Relaxed point defects in Zr24O47Ge (P1)

Each is one defect in a periodic cell, named by the atoms that it adds and removes. Nearby atoms may have rearranged, and its site needn't be the most stable one. Unless it was free, the lattice is the bulk crystal's, which may come from another functional.

One O vacancy (GeO46Zr24), relaxed in r2SCAN:
71
Lattice="3.8434 -8.7952 0.0187 -9.6133 -0.019 -0.0602 -22.3608 1.9585 -10.2999" pbc="T T T"
Zr -24.876 -6.089 -10.305
Zr -28.482 -3.242 -10.3
Zr -25.614 1.191 -10.271
O -21.076 -3.64 -10.065
O -27.823 0.73 -10.077
O -26.494 -2.695 -10.032
O -23.636 1.758 -10.019
O -25.284 -0.329 -8.966
O -18.497 -4.728 -8.899
O -21.531 -0.122 -8.908
O -24.367 -4.616 -8.777
Zr -18.211 -6.744 -8.673
Zr -24.928 -2.39 -8.674
O -22.758 -2.28 -8.594
Zr -19.414 -0.27 -8.552
Zr -22.171 -4.572 -8.509
O -16.048 -6.806 -8.336
O -22.06 -6.621 -8.289
O -19.152 -2.298 -8.302
O -16.607 -3.362 -7.187
O -17.895 0.044 -7.192
O -23.23 1.018 -7.189
O -20.637 -4.509 -7.128
Zr -22.367 -0.891 -7.013
Zr -18.703 -3.809 -6.931
Zr -15.943 0.614 -6.949
Zr -15.66 -5.287 -6.802
O -17.782 -5.807 -6.675
O -15.025 -1.218 -6.725
O -20.385 -0.473 -6.612
Ge -13.618 -3.467 -6.052
O -15.114 -6.806 -5.512
O -11.494 -6.819 -5.378
O -18.278 -2.29 -5.448
Zr -18.797 -0.116 -5.259
Zr -9.287 -6.885 -5.098
Zr -16.028 -2.403 -5.145
Zr -11.799 -4.79 -4.989
O -9.693 -4.6 -4.87
O -16.66 -0.173 -4.949
O -12.891 -0.152 -4.932
O -16.156 -4.485 -4.815
O -7.774 -6.684 -3.753
O -14.574 -1.937 -3.722
O -10.373 -1.133 -3.739
O -13.173 -5.637 -3.634
Zr -5.842 -5.911 -3.493
Zr -12.566 -1.568 -3.463
Zr -12.309 -7.582 -3.371
Zr -9.322 -3.041 -3.439
O -11.615 -3.493 -3.296
O -4.938 -7.916 -3.197
O -10.3 -6.952 -3.195
O -7.4 -2.478 -3.124
O -9.02 -4.621 -2.097
O -5.355 -4.435 -1.997
O -6.178 -0.201 -1.961
O -12.11 -0.086 -2.02
Zr -8.767 -6.646 -1.814
Zr -5.856 -2.221 -1.764
Zr -9.931 -0.092 -1.71
Zr -3.194 -4.538 -1.639
O -6.6 -6.673 -1.518
O -3.696 -2.296 -1.48
O -9.636 -2.116 -1.509
O -2.891 -6.555 -1.365
O -1.658 -4.193 -0.376
O -4.537 -8.581 -0.349
O -0.327 -7.616 -0.284
O -7.043 -3.244 -0.301
Zr 0.359 -3.62 -0.137
